Relaxed surfaces of Sc3SeS3 (I4132)

Miller indices refer to the conventional cell with roughly a = 10.6 Å. A slab's termination, or an adsorbate's site, needn't be the most stable one. Unless it was free, the lattice is the bulk crystal's, which may come from another functional.

A (100) slab with S8Sc4 beyond the crystal's formula (56 S, 52 Sc and 16 Se atoms), relaxed in r2SCAN:
124
Lattice="10.58 0 0 0 21.1599 0 0 0 28.3538" pbc="T T F"
S 6.303 1.712 7.428
S 9.588 19.59 7.375
S 1.576 1.477 7.476
S 3.756 19.762 7.45
Sc 4.052 1.008 7.585
Sc 1.276 20.231 7.559
Sc 9.142 19.673 9.718
Sc 6.748 1.558 9.77
S 1.487 14.44 9.886
S 3.77 17.041 9.929
Sc 1.22 1.691 10.024
S 1.52 4.116 10.032
S 3.787 6.701 9.956
Sc 4.096 19.465 9.987
Se 1.316 9.299 10.094
Se 3.943 11.822 10.074
Se 1.344 19.796 10.131
S 6.598 20.017 10.135
S 9.291 1.209 10.17
Se 3.972 1.405 10.163
S 9.245 11.778 10.239
S 6.454 14.379 10.165
S 9.421 17.192 10.159
S 6.467 4.023 10.3
S 9.39 6.72 10.304
S 6.596 9.315 10.272
Sc 9.159 9.189 10.408
Sc 6.685 11.914 10.375
Sc 1.211 12.035 10.427
Sc 3.963 14.587 10.407
Sc 1.301 16.88 10.412
Sc 3.997 4.28 10.483
Sc 1.308 6.556 10.479
Sc 4.05 9.11 10.464
S 1.336 1.257 12.619
Sc 9.236 17.077 12.613
S 3.972 19.894 12.585
Sc 6.612 14.657 12.652
Sc 6.511 19.728 12.721
Se 9.271 19.838 12.738
Se 6.617 1.332 12.769
Sc 9.381 1.433 12.76
Sc 6.642 4.079 12.762
Sc 9.248 6.501 12.802
S 1.265 17.221 12.849
S 6.653 17.198 12.82
Sc 3.857 1.319 12.897
S 4.027 3.934 12.938
Sc 6.512 9.141 12.914
Sc 1.425 9.271 12.942
S 3.966 9.293 12.926
S 1.3 11.868 12.887
Sc 3.845 11.9 12.93
Sc 9.329 12.014 12.88
S 4.01 14.481 12.865
S 9.194 14.541 12.87
Sc 1.444 19.813 12.878
S 9.219 3.97 12.995
S 6.672 6.607 13.041
S 1.274 6.674 12.952
Se 9.252 9.26 12.995
Se 6.592 11.889 12.962
S 6.672 19.843 15.313
S 9.219 1.32 15.359
S 4.027 1.356 15.416
Sc 3.845 14.55 15.424
Se 6.592 14.561 15.392
Sc 1.425 17.179 15.412
S 3.966 17.157 15.427
Se 9.252 17.19 15.359
Sc 6.512 17.309 15.44
S 1.274 19.775 15.401
Sc 3.857 3.971 15.457
Sc 1.444 6.637 15.475
S 1.265 9.229 15.505
S 6.653 9.252 15.533
S 9.194 11.909 15.484
S 4.01 11.969 15.489
Sc 9.329 14.436 15.474
S 1.3 14.582 15.467
Sc 6.642 1.211 15.592
Sc 9.381 3.857 15.594
Se 6.617 3.958 15.584
Se 9.271 6.612 15.615
Sc 6.511 6.722 15.633
Sc 9.248 19.949 15.552
S 1.336 4.033 15.734
Sc 9.236 9.372 15.74
Sc 6.612 11.793 15.702
S 3.972 6.556 15.769
Sc 3.997 1.01 17.871
Sc 1.301 9.57 17.942
Sc 3.963 11.863 17.947
Sc 1.211 14.415 17.927
Sc 4.05 17.34 17.89
Sc 9.159 17.261 17.945
Sc 1.308 19.894 17.874
Sc 6.685 14.536 17.979
S 9.39 19.73 18.049
S 6.467 1.267 18.054
S 9.245 14.672 18.115
S 6.596 17.135 18.082
Se 3.972 3.885 18.191
S 9.291 4.081 18.184
S 6.598 6.433 18.219
Se 1.344 6.654 18.223
S 9.421 9.258 18.195
S 6.454 12.071 18.188
S 1.52 1.174 18.322
Sc 1.22 3.599 18.33
Se 3.943 14.627 18.28
Se 1.316 17.151 18.26
Sc 4.096 6.985 18.367
S 3.77 9.409 18.425
S 3.787 19.749 18.398
S 1.487 12.01 18.468
Sc 6.748 3.732 18.584
Sc 9.142 6.777 18.636
Sc 4.052 4.282 20.768
Sc 1.276 6.219 20.795
S 6.303 3.578 20.926
S 1.576 3.813 20.878
S 3.756 6.688 20.904
S 9.588 6.86 20.979

A (100) slab with SScSe3 beyond the crystal's formula (52 S, 52 Sc and 20 Se atoms), relaxed in r2SCAN:
124
Lattice="10.58 0 0 0 21.1599 0 0 0 28.125" pbc="T T F"
Se 6.393 11.706 7.344
Se 9.472 9.403 7.366
S 9.579 14.252 7.43
S 6.29 6.861 7.486
Sc 6.92 9.149 7.599
Sc 8.946 11.968 7.575
S 9.079 1.324 9.848
Sc 9.406 14.488 9.801
S 6.795 19.852 9.814
Sc 6.473 6.659 9.861
Se 6.594 14.649 9.936
Se 9.256 17.272 9.938
Se 6.615 3.891 10.019
Se 9.275 6.508 10.018
S 9.102 11.925 10.045
S 4.11 1.38 10.114
S 1.3 4.002 10.143
S 1.294 9.079 10.102
S 6.77 9.225 10.072
Sc 9.386 9.343 10.089
Sc 6.479 11.808 10.071
S 3.993 12.073 10.083
S 1.386 14.736 10.102
S 3.987 17.157 10.092
S 1.187 19.79 10.097
S 3.907 6.427 10.158
Sc 1.385 6.598 10.24
Sc 3.903 14.553 10.193
Sc 1.423 17.321 10.206
Sc 3.868 3.847 10.253
Sc 9.33 3.751 10.331
Sc 6.533 17.419 10.259
Sc 9.268 20.023 10.327
Sc 6.611 1.143 10.356
Sc 3.975 11.795 12.55
S 9.256 14.641 12.51
Sc 3.948 1.187 12.598
S 6.618 6.519 12.583
Sc 1.325 9.376 12.554
Sc 1.332 19.963 12.592
Sc 4.121 6.716 12.746
S 9.334 9.167 12.713
S 1.374 11.91 12.739
S 6.545 11.995 12.673
Sc 1.174 14.433 12.695
Sc 6.754 14.551 12.725
S 6.616 17.16 12.72
Sc 9.159 17.203 12.748
Sc 4.066 17.334 12.73
S 1.362 1.317 12.838
S 6.552 1.359 12.828
Sc 1.224 3.835 12.777
Se 3.966 3.958 12.845
S 9.255 3.999 12.8
Se 1.33 6.588 12.826
Sc 9.121 6.608 12.836
S 3.92 9.25 12.794
Se 3.962 14.577 12.78
Se 1.325 17.197 12.798
S 3.923 19.842 12.785
S 9.311 19.799 12.788
Sc 6.711 3.954 12.854
Se 3.962 1.293 15.345
S 3.92 6.62 15.331
Se 1.33 9.282 15.299
Sc 9.121 9.262 15.289
Se 3.966 11.912 15.28
Sc 6.711 11.916 15.271
S 9.255 11.871 15.325
Sc 1.224 12.035 15.348
S 6.552 14.511 15.297
S 1.362 14.553 15.287
S 3.923 17.188 15.34
S 9.311 17.23 15.337
Se 1.325 19.833 15.327
Sc 6.754 1.319 15.4
Sc 1.174 1.437 15.43
S 1.374 3.96 15.386
S 9.334 6.703 15.412
Sc 4.121 9.153 15.379
Sc 4.066 19.696 15.395
Sc 9.159 19.827 15.377
S 6.616 19.87 15.405
S 6.545 3.875 15.452
S 6.618 9.351 15.541
Sc 3.948 14.683 15.527
Sc 1.332 17.067 15.533
S 9.256 1.229 15.615
Sc 3.975 4.075 15.575
Sc 1.325 6.494 15.571
Sc 9.33 12.118 17.794
Sc 6.611 14.727 17.769
Sc 9.268 17.007 17.798
Sc 3.903 1.317 17.932
Sc 1.385 9.272 17.885
Sc 3.868 12.023 17.872
Sc 6.533 19.611 17.866
Sc 1.423 19.709 17.919
S 1.386 1.134 18.023
S 3.993 3.797 18.042
Sc 9.386 6.527 18.036
S 1.294 6.791 18.023
S 3.907 9.443 17.967
S 1.3 11.868 17.982
S 4.11 14.49 18.011
S 1.187 17.24 18.028
S 3.987 19.873 18.033
S 9.102 3.945 18.08
Sc 6.479 4.061 18.054
S 6.77 6.645 18.053
Se 9.275 9.362 18.107
Se 6.615 11.979 18.105
Se 6.594 1.221 18.189
Se 9.256 19.757 18.187
Sc 9.406 1.382 18.324
Sc 6.473 9.211 18.264
S 9.079 14.546 18.277
S 6.795 17.178 18.311
Sc 8.946 3.902 20.55
Sc 6.92 6.721 20.526
S 6.29 9.009 20.638
S 9.579 1.618 20.695
Se 6.393 4.164 20.781
Se 9.472 6.467 20.759

A (100) slab with S2Se2 beyond the crystal's formula (56 S, 54 Sc and 20 Se atoms), relaxed in r2SCAN:
130
Lattice="14.9623 0 0 0 14.9623 0 0 0 25.7088" pbc="T T F"
S 11.102 2.012 7.248
S 7.62 1.734 7.255
Se 14.867 5.461 7.42
Se 3.892 13.12 7.397
Se 7.563 13.19 7.438
S 3.619 5.45 7.512
Se 11.142 5.539 7.488
S 10.998 9.293 7.544
S 7.466 9.475 7.535
S 0.18 13.154 7.503
S 3.666 1.755 7.572
S 0.059 1.902 7.586
Sc 1.914 3.791 7.59
S 7.602 5.592 7.582
S 11.046 13.13 7.583
Sc 1.761 14.908 7.613
Sc 5.678 0.218 7.741
Sc 13.05 3.599 7.716
Sc 9.242 3.662 7.744
Sc 9.258 7.462 7.658
Sc 9.468 11.2 7.672
Sc 9.534 0.187 7.776
Sc 5.801 11.372 7.777
Sc 3.739 5.78 9.84
Sc 0.009 12.873 9.845
Sc 7.356 5.523 10.056
Sc 14.867 5.779 10.097
Sc 11.465 9.264 10.062
Sc 11.333 13.166 10.067
S 5.587 0.003 10.209
Sc 14.795 1.823 10.181
Sc 3.9 1.892 10.178
Se 1.855 3.731 10.226
S 9.319 3.817 10.231
S 13.134 3.754 10.194
S 1.817 7.387 10.207
S 12.999 7.38 10.187
Sc 7.316 9.357 10.164
S 1.961 11.31 10.221
S 5.694 11.3 10.214
Sc 3.799 13.008 10.235
S 9.402 14.905 10.249
Se 1.873 14.954 10.225
S 5.512 3.825 10.287
Sc 11.315 5.539 10.277
S 5.646 7.461 10.269
Se 9.337 7.482 10.263
Se 9.36 11.218 10.261
S 13.051 11.23 10.273
Sc 7.444 13.228 10.346
S 13.198 14.844 10.281
Sc 1.757 7.521 12.637
Sc 9.44 3.66 12.741
S 11.152 9.406 12.691
Sc 1.982 11.155 12.656
Sc 9.266 0.053 12.778
S 0.04 1.817 12.771
S 3.692 1.91 12.76
S 0.112 5.569 12.827
S 7.533 9.284 12.759
Se -0.001 13.066 12.839
S 3.682 13.096 12.841
Sc 1.956 0.053 12.931
Sc 13.092 0.139 12.854
S 11.182 1.817 12.937
S 7.53 1.91 12.949
Sc 5.611 3.577 12.854
Se 3.743 5.612 12.851
Se 7.478 5.612 12.858
S 11.11 5.569 12.881
Sc 5.611 7.648 12.854
Sc 13.092 11.016 12.854
S 7.539 13.096 12.868
Se 11.223 13.066 12.87
Sc 1.782 3.66 12.968
S 3.689 9.284 12.95
S 0.07 9.406 13.018
Sc 9.465 7.521 13.071
Sc 9.239 11.155 13.053
S 5.71 3.825 15.422
Sc 14.869 5.539 15.432
Se 1.885 7.482 15.446
S 5.576 7.461 15.44
Se 1.862 11.218 15.448
S 13.133 11.23 15.436
Sc 3.777 13.228 15.363
S 12.987 14.844 15.427
S 5.634 0.003 15.499
Sc 11.389 1.823 15.527
Sc 7.321 1.892 15.531
Se 9.367 3.731 15.483
S 1.903 3.817 15.478
S 13.05 3.754 15.514
S 9.405 7.387 15.502
S 13.185 7.38 15.522
Sc 3.905 9.357 15.545
S 5.528 11.3 15.495
S 9.261 11.31 15.488
Sc 7.423 13.008 15.474
S 1.819 14.905 15.46
Se 9.348 14.954 15.484
Sc 11.317 5.779 15.612
Sc 14.719 9.264 15.647
Sc 14.851 13.166 15.642
Sc 3.866 5.523 15.653
Sc 7.482 5.78 15.869
Sc 11.213 12.873 15.864
Sc 1.688 0.187 17.933
Sc 5.421 11.372 17.931
Sc 5.544 0.218 17.968
Sc 13.134 3.599 17.992
Sc 1.979 3.662 17.964
Sc 1.754 11.2 18.037
S 7.556 1.755 18.137
S 11.162 1.902 18.122
Sc 9.308 3.791 18.119
S 3.619 5.592 18.127
Sc 1.964 7.462 18.051
S 0.176 13.13 18.125
Sc 9.461 14.908 18.096
Se 0.079 5.539 18.221
S 7.603 5.45 18.197
S 0.224 9.293 18.164
S 3.756 9.475 18.173
S 11.042 13.154 18.206
Se 11.317 5.461 18.289
Se 7.33 13.12 18.312
Se 3.658 13.19 18.271
S 3.601 1.734 18.454
S 0.12 2.012 18.461

A (100) slab with S6Sc2 beyond the crystal's formula (54 S, 50 Sc and 16 Se atoms), relaxed in r2SCAN:
120
Lattice="10.58 0 0 0 21.1599 0 0 0 28.3538" pbc="T T F"
S 0.964 17.624 7.422
Sc 9.277 16.757 7.499
S 6.955 17.449 7.456
S 9.398 14.404 7.571
Sc 1.429 17.43 9.709
Sc 6.558 17.457 9.772
S 6.743 9.188 9.909
Sc 9.398 14.198 9.908
S 9.073 1.397 9.951
S 9.072 11.74 10.006
Se 6.614 14.473 10.047
Se 6.599 4.014 10.114
Se 9.216 6.535 10.075
S 4.097 11.991 10.143
S 6.806 19.954 10.135
S 3.946 6.494 10.234
S 1.145 9.09 10.17
Sc 3.905 14.474 10.225
S 1.393 14.724 10.191
S 4.001 17.081 10.166
Se 9.281 17.251 10.163
S 4.113 1.439 10.263
S 1.295 4.033 10.263
S 1.177 19.898 10.297
Sc 3.862 3.909 10.399
Sc 1.382 6.632 10.366
Sc 6.489 6.785 10.418
Sc 9.219 9.325 10.405
Sc 6.599 11.694 10.373
Sc 9.276 20.109 10.446
Sc 6.612 1.204 10.482
Sc 9.325 3.805 10.45
Sc 3.938 11.756 12.62
S 9.268 14.609 12.621
S 6.643 17.098 12.603
Sc 3.957 1.212 12.735
Sc 1.305 9.366 12.652
Sc 1.189 14.444 12.741
Sc 1.347 19.928 12.742
S 1.359 11.907 12.839
S 6.533 11.934 12.837
Se 3.981 14.55 12.835
Sc 6.765 14.531 12.793
Se 1.346 17.198 12.794
Sc 4.141 17.336 12.751
Sc 1.215 3.849 12.899
S 9.246 4.005 12.915
S 6.583 6.585 12.881
Sc 9.131 6.61 12.926
Sc 4.028 6.718 12.885
S 3.891 9.242 12.857
S 9.29 9.184 12.871
Sc 9.143 17.168 12.887
S 9.329 19.778 12.927
S 1.389 1.316 13.022
S 6.545 1.416 12.968
Se 3.952 3.971 12.991
Sc 6.701 3.994 12.951
Se 1.295 6.597 12.957
S 3.933 19.845 12.998
S 1.389 14.554 15.331
Se 1.295 9.273 15.397
Sc 9.131 9.26 15.428
Se 3.952 11.899 15.363
Sc 6.701 11.876 15.403
S 9.246 11.865 15.439
S 6.545 14.454 15.386
S 3.933 17.185 15.356
S 9.329 17.252 15.426
Se 3.981 1.32 15.519
S 6.533 3.936 15.517
S 1.359 3.963 15.515
S 3.891 6.628 15.497
S 9.29 6.686 15.483
Sc 4.028 9.152 15.468
S 6.583 9.285 15.473
Sc 1.215 12.021 15.455
Sc 9.143 19.862 15.467
Sc 6.765 1.339 15.56
Sc 1.189 1.426 15.613
Sc 3.957 14.658 15.619
Sc 1.347 17.101 15.612
Sc 4.141 19.694 15.603
Se 1.346 19.832 15.559
S 9.268 1.261 15.733
Sc 3.938 4.114 15.734
Sc 1.305 6.504 15.702
S 6.643 19.932 15.751
Sc 9.219 6.545 17.949
Sc 6.489 9.085 17.936
Sc 9.325 12.065 17.904
Sc 6.612 14.666 17.872
Sc 9.276 16.921 17.908
Sc 6.599 4.176 17.981
Sc 1.382 9.238 17.988
Sc 3.862 11.961 17.954
Sc 3.905 1.396 18.128
S 3.946 9.376 18.119
S 1.295 11.837 18.091
S 4.113 14.431 18.09
S 1.177 17.132 18.057
S 1.393 1.146 18.163
S 4.097 3.879 18.211
S 1.145 6.78 18.183
Se 6.599 11.856 18.24
S 6.806 17.076 18.219
Se 9.281 19.779 18.191
S 4.001 19.949 18.188
Se 6.614 1.397 18.306
S 9.072 4.13 18.348
Se 9.216 9.335 18.279
Sc 9.398 1.672 18.446
S 6.743 6.682 18.445
S 9.073 14.473 18.403
Sc 1.429 19.6 18.645
Sc 6.558 19.573 18.582
S 9.398 1.466 20.783
S 0.964 19.406 20.932
S 6.955 19.581 20.898
Sc 9.277 20.273 20.855

A (100) slab with C added as an adsorbate (1 C, 24 S, 24 Sc and 8 Se atoms), relaxed in RPBE with the first 28 atoms held:
57
Lattice="10.7267 0 0 0 10.7267 0 0 0 23.182" pbc="T T F"
S 6.716 1.554 6.005
S 4.01 3.809 6.005
Se 1.292 1.36 6.161
Se 9.435 4.003 6.161
S 6.843 6.526 6.285
S 1.233 6.693 6.319
S 9.494 9.397 6.319
S 3.884 9.564 6.285
Sc 9.179 1.254 6.53
Sc 1.548 4.109 6.53
Sc 9.339 6.787 6.489
Sc 1.388 9.303 6.489
Sc 4.199 1.34 6.555
Sc 6.528 4.024 6.555
Sc 6.575 6.724 8.805
Sc 4.151 9.366 8.805
S 3.959 1.27 9.03
S 9.44 1.333 9.001
Sc 1.349 1.453 9.032
Sc 9.378 3.91 9.032
S 1.287 4.031 9.001
S 6.768 4.094 9.03
Sc 1.463 6.619 8.997
S 4.02 6.762 9.035
S 6.707 9.328 9.035
Sc 9.264 9.471 8.997
Se 9.393 6.697 9.097
Se 1.334 9.393 9.097
Sc 6.711 3.904 11.643
Se 6.742 6.697 11.579
S 1.33 6.789 11.611
S 9.372 9.312 11.635
Se 4.013 9.399 11.629
S 1.403 1.278 11.662
S 6.64 1.328 11.699
Sc 4.001 1.477 11.673
S 4.085 4.03 11.741
S 9.319 4.089 11.658
Sc 6.818 9.475 11.674
Sc 3.968 6.61 11.786
Sc 9.511 6.709 11.945
Sc 1.2 9.379 11.893
C 4.239 6.646 13.876
Sc 1.211 1.366 14.149
Sc 9.562 4.016 14.15
Sc 6.866 1.233 14.174
Sc 3.817 4.408 14.226
Sc 6.562 6.722 14.257
Sc 3.923 8.887 14.275
S 6.516 9.371 14.316
S 9.156 6.512 14.398
S 1.476 9.55 14.387
Se 4.04 1.411 14.46
Se 6.65 3.962 14.491
S 9.362 1.547 14.66
S 1.331 3.849 14.684
S 4.374 6.696 15.675

A (100) slab with C added as an adsorbate (1 C, 24 S, 24 Sc and 8 Se atoms), relaxed in RPBE with the first 28 atoms held:
57
Lattice="10.7267 0 0 0 10.7267 0 0 0 23.182" pbc="T T F"
S 6.716 1.554 6.005
S 4.01 3.809 6.005
Se 1.292 1.36 6.161
Se 9.435 4.003 6.161
S 6.843 6.526 6.285
S 1.233 6.693 6.319
S 9.494 9.397 6.319
S 3.884 9.564 6.285
Sc 9.179 1.254 6.53
Sc 1.548 4.109 6.53
Sc 9.339 6.787 6.489
Sc 1.388 9.303 6.489
Sc 4.199 1.34 6.555
Sc 6.528 4.024 6.555
Sc 6.575 6.724 8.805
Sc 4.151 9.366 8.805
S 3.959 1.27 9.03
S 9.44 1.333 9.001
Sc 1.349 1.453 9.032
Sc 9.378 3.91 9.032
S 1.287 4.031 9.001
S 6.768 4.094 9.03
Sc 1.463 6.619 8.997
S 4.02 6.762 9.035
S 6.707 9.328 9.035
Sc 9.264 9.471 8.997
Se 9.393 6.697 9.097
Se 1.334 9.393 9.097
Sc 4.017 1.463 11.628
S 9.338 4.106 11.606
Se 6.698 6.727 11.645
S 1.329 6.774 11.639
S 9.391 9.317 11.645
Se 4.035 9.381 11.587
S 1.409 1.263 11.652
S 6.644 1.368 11.731
S 4.048 4.015 11.653
Sc 3.878 6.573 11.668
Sc 6.674 3.927 11.819
Sc 6.851 9.545 11.766
Sc 9.498 6.712 11.899
Sc 1.222 9.378 11.903
C 6.573 3.951 13.947
Sc 1.171 1.37 14.139
Sc 9.696 4.011 14.067
Sc 6.846 1.648 14.229
Sc 4.081 4.044 14.19
Sc 4.072 9.283 14.199
Sc 6.725 6.185 14.294
S 4.157 6.672 14.308
S 6.584 9.527 14.308
S 9.212 6.451 14.417
S 1.53 9.577 14.392
Se 4.03 1.328 14.471
S 1.434 3.82 14.594
S 9.36 1.633 14.701
Se 6.284 3.981 15.907

A (100) slab (24 S, 24 Sc and 8 Se atoms), relaxed in RPBE with the first 28 atoms held:
56
Lattice="10.7267 0 0 0 10.7267 0 0 0 23.182" pbc="T T F"
S 6.716 1.554 6.005
S 4.01 3.809 6.005
Se 1.292 1.36 6.161
Se 9.435 4.003 6.161
S 6.843 6.526 6.285
S 1.233 6.693 6.319
S 9.494 9.397 6.319
S 3.884 9.564 6.285
Sc 9.179 1.254 6.53
Sc 1.548 4.109 6.53
Sc 9.339 6.787 6.489
Sc 1.388 9.303 6.489
Sc 4.199 1.34 6.555
Sc 6.528 4.024 6.555
Sc 6.575 6.724 8.805
Sc 4.151 9.366 8.805
S 3.959 1.27 9.03
S 9.44 1.333 9.001
Sc 1.349 1.453 9.032
Sc 9.378 3.91 9.032
S 1.287 4.031 9.001
S 6.768 4.094 9.03
Sc 1.463 6.619 8.997
S 4.02 6.762 9.035
S 6.707 9.328 9.035
Sc 9.264 9.471 8.997
Se 9.393 6.697 9.097
Se 1.334 9.393 9.097
Se 6.699 6.699 11.587
S 1.343 6.768 11.642
S 9.384 9.327 11.643
Se 4.028 9.393 11.588
S 1.412 1.272 11.654
S 6.656 1.334 11.682
Sc 4.028 1.458 11.653
Sc 6.708 3.913 11.651
S 4.078 4.031 11.685
S 9.321 4.093 11.652
Sc 3.907 6.623 11.687
Sc 6.824 9.472 11.682
Sc 9.516 6.723 11.875
Sc 1.21 9.369 11.884
Sc 1.168 1.345 14.13
Sc 6.916 1.255 14.149
Sc 9.573 4.025 14.127
Sc 3.822 4.108 14.154
Sc 6.76 6.789 14.193
Sc 3.982 9.299 14.192
S 9.252 6.529 14.394
S 4.142 6.696 14.376
S 6.597 9.4 14.363
S 1.483 9.572 14.404
Se 4.077 1.363 14.518
Se 6.662 4.002 14.517
S 9.378 1.559 14.682
S 1.356 3.813 14.68

A (100) slab with N added as an adsorbate (1 N, 24 S, 24 Sc and 8 Se atoms), relaxed in RPBE with the first 28 atoms held:
57
Lattice="10.7267 0 0 0 10.7267 0 0 0 23.182" pbc="T T F"
S 6.716 1.554 6.005
S 4.01 3.809 6.005
Se 1.292 1.36 6.161
Se 9.435 4.003 6.161
S 6.843 6.526 6.285
S 1.233 6.693 6.319
S 9.494 9.397 6.319
S 3.884 9.564 6.285
Sc 9.179 1.254 6.53
Sc 1.548 4.109 6.53
Sc 9.339 6.787 6.489
Sc 1.388 9.303 6.489
Sc 4.199 1.34 6.555
Sc 6.528 4.024 6.555
Sc 6.575 6.724 8.805
Sc 4.151 9.366 8.805
S 3.959 1.27 9.03
S 9.44 1.333 9.001
Sc 1.349 1.453 9.032
Sc 9.378 3.91 9.032
S 1.287 4.031 9.001
S 6.768 4.094 9.03
Sc 1.463 6.619 8.997
S 4.02 6.762 9.035
S 6.707 9.328 9.035
Sc 9.264 9.471 8.997
Se 9.393 6.697 9.097
Se 1.334 9.393 9.097
S 1.226 1.23 11.515
Se 6.705 6.723 11.609
S 9.396 9.324 11.637
Sc 3.841 1.517 11.658
Sc 6.77 3.871 11.67
S 9.368 4.103 11.661
S 1.352 6.799 11.656
Se 4.025 9.396 11.697
Sc 6.83 9.548 11.703
S 4.192 4.008 11.773
S 6.574 1.345 11.948
Sc 3.899 6.531 11.899
Sc 9.52 6.727 11.896
Sc 1.263 9.374 12.01
N 3.426 1.556 13.643
Sc 1.31 1.488 13.989
Sc 9.705 4.072 14.181
Sc 6.706 6.82 14.238
S 6.567 9.451 14.307
Sc 3.975 3.406 14.392
Se 6.875 4.042 14.406
S 4.266 6.386 14.352
S 9.265 6.577 14.381
Sc 7.173 1.302 14.491
S 1.664 9.754 14.485
Sc 4.071 10.545 14.474
S 1.479 3.873 14.738
S 9.562 1.64 14.854
Se 5.15 1.527 16.218

A (100) slab with H added as an adsorbate (1 H, 24 S, 24 Sc and 8 Se atoms), relaxed in RPBE with the first 28 atoms held:
57
Lattice="10.7267 0 0 0 10.7267 0 0 0 23.182" pbc="T T F"
S 6.716 1.554 6.005
S 4.01 3.809 6.005
Se 1.292 1.36 6.161
Se 9.435 4.003 6.161
S 6.843 6.526 6.285
S 1.233 6.693 6.319
S 9.494 9.397 6.319
S 3.884 9.564 6.285
Sc 9.179 1.254 6.53
Sc 1.548 4.109 6.53
Sc 9.339 6.787 6.489
Sc 1.388 9.303 6.489
Sc 4.199 1.34 6.555
Sc 6.528 4.024 6.555
Sc 6.575 6.724 8.805
Sc 4.151 9.366 8.805
S 3.959 1.27 9.03
S 9.44 1.333 9.001
Sc 1.349 1.453 9.032
Sc 9.378 3.91 9.032
S 1.287 4.031 9.001
S 6.768 4.094 9.03
Sc 1.463 6.619 8.997
S 4.02 6.762 9.035
S 6.707 9.328 9.035
Sc 9.264 9.471 8.997
Se 9.393 6.697 9.097
Se 1.334 9.393 9.097
Sc 6.713 3.935 11.635
Se 6.7 6.701 11.649
S 1.336 6.771 11.62
S 9.376 9.314 11.64
Se 4.025 9.393 11.588
S 1.404 1.272 11.65
S 6.645 1.336 11.7
Sc 4.011 1.455 11.651
S 4.08 4.028 11.692
S 9.32 4.084 11.653
Sc 3.91 6.612 11.684
Sc 6.83 9.458 11.661
Sc 9.491 6.705 11.905
Sc 1.204 9.372 11.871
Sc 1.173 1.335 14.132
Sc 9.568 4.009 14.138
Sc 6.92 1.261 14.165
Sc 3.812 4.122 14.166
Sc 3.96 9.29 14.203
S 4.108 6.694 14.306
S 6.57 9.434 14.324
S 9.31 6.502 14.386
S 1.468 9.558 14.386
Se 4.059 1.361 14.506
Se 6.66 3.969 14.483
Sc 6.785 6.794 14.615
S 9.376 1.535 14.66
S 1.354 3.801 14.674
H 6.585 6.769 16.426

A (100) slab with H added as an adsorbate (1 H, 24 S, 24 Sc and 8 Se atoms), relaxed in RPBE with the first 28 atoms held:
57
Lattice="10.7267 0 0 0 10.7267 0 0 0 23.182" pbc="T T F"
S 6.716 1.554 6.005
S 4.01 3.809 6.005
Se 1.292 1.36 6.161
Se 9.435 4.003 6.161
S 6.843 6.526 6.285
S 1.233 6.693 6.319
S 9.494 9.397 6.319
S 3.884 9.564 6.285
Sc 9.179 1.254 6.53
Sc 1.548 4.109 6.53
Sc 9.339 6.787 6.489
Sc 1.388 9.303 6.489
Sc 4.199 1.34 6.555
Sc 6.528 4.024 6.555
Sc 6.575 6.724 8.805
Sc 4.151 9.366 8.805
S 3.959 1.27 9.03
S 9.44 1.333 9.001
Sc 1.349 1.453 9.032
Sc 9.378 3.91 9.032
S 1.287 4.031 9.001
S 6.768 4.094 9.03
Sc 1.463 6.619 8.997
S 4.02 6.762 9.035
S 6.707 9.328 9.035
Sc 9.264 9.471 8.997
Se 9.393 6.697 9.097
Se 1.334 9.393 9.097
Sc 4.022 1.412 11.631
S 6.659 1.377 11.641
S 4.068 3.986 11.641
Sc 6.705 3.951 11.631
Sc 3.876 6.574 11.635
S 1.314 6.766 11.613
S 9.413 9.324 11.613
Sc 6.851 9.516 11.635
S 1.414 1.245 11.669
S 9.313 4.118 11.669
Se 6.676 6.725 11.676
Se 4.051 9.365 11.676
Sc 9.467 6.736 11.936
Sc 1.26 9.354 11.936
Sc 6.906 1.343 14.113
Sc 3.821 4.02 14.113
Sc 1.16 1.319 14.152
Sc 9.567 4.045 14.152
S 3.93 6.556 14.186
S 6.797 9.534 14.186
S 9.135 6.537 14.425
Sc 6.56 6.948 14.43
Sc 4.167 9.142 14.43
S 1.592 9.553 14.425
Se 4.104 1.311 14.52
Se 6.623 4.052 14.52
S 9.373 1.581 14.68
S 1.354 3.782 14.68
H 5.363 8.045 15.709

A (100) slab with O added as an adsorbate (1 O, 24 S, 24 Sc and 8 Se atoms), relaxed in RPBE with the first 28 atoms held:
57
Lattice="10.7267 0 0 0 10.7267 0 0 0 23.182" pbc="T T F"
S 6.716 1.554 6.005
S 4.01 3.809 6.005
Se 1.292 1.36 6.161
Se 9.435 4.003 6.161
S 6.843 6.526 6.285
S 1.233 6.693 6.319
S 9.494 9.397 6.319
S 3.884 9.564 6.285
Sc 9.179 1.254 6.53
Sc 1.548 4.109 6.53
Sc 9.339 6.787 6.489
Sc 1.388 9.303 6.489
Sc 4.199 1.34 6.555
Sc 6.528 4.024 6.555
Sc 6.575 6.724 8.805
Sc 4.151 9.366 8.805
S 3.959 1.27 9.03
S 9.44 1.333 9.001
Sc 1.349 1.453 9.032
Sc 9.378 3.91 9.032
S 1.287 4.031 9.001
S 6.768 4.094 9.03
Sc 1.463 6.619 8.997
S 4.02 6.762 9.035
S 6.707 9.328 9.035
Sc 9.264 9.471 8.997
Se 9.393 6.697 9.097
Se 1.334 9.393 9.097
S 9.378 4.084 11.635
Sc 3.808 6.502 11.557
S 1.285 6.795 11.554
S 9.393 9.315 11.648
S 1.464 1.265 11.721
S 6.682 1.302 11.722
Sc 4.058 1.462 11.743
Sc 6.785 3.902 11.658
Se 6.679 6.674 11.744
Se 4.036 9.344 11.681
Sc 6.826 9.436 11.694
S 4.178 4.015 11.81
Sc 9.498 6.711 11.859
Sc 1.255 9.388 11.965
O 3.618 6.536 13.531
Sc 9.69 3.983 14.125
Sc 6.95 1.222 14.193
Sc 1.378 1.367 14.234
S 6.464 9.306 14.329
Sc 3.892 4.675 14.375
S 9.459 6.524 14.407
Se 4.163 1.671 14.491
Se 6.865 3.963 14.457
Sc 7.015 6.732 14.497
Sc 3.965 8.248 14.453
S 1.713 9.514 14.453
S 9.488 1.508 14.631
S 1.44 3.861 14.756
S 4.989 6.518 16.037
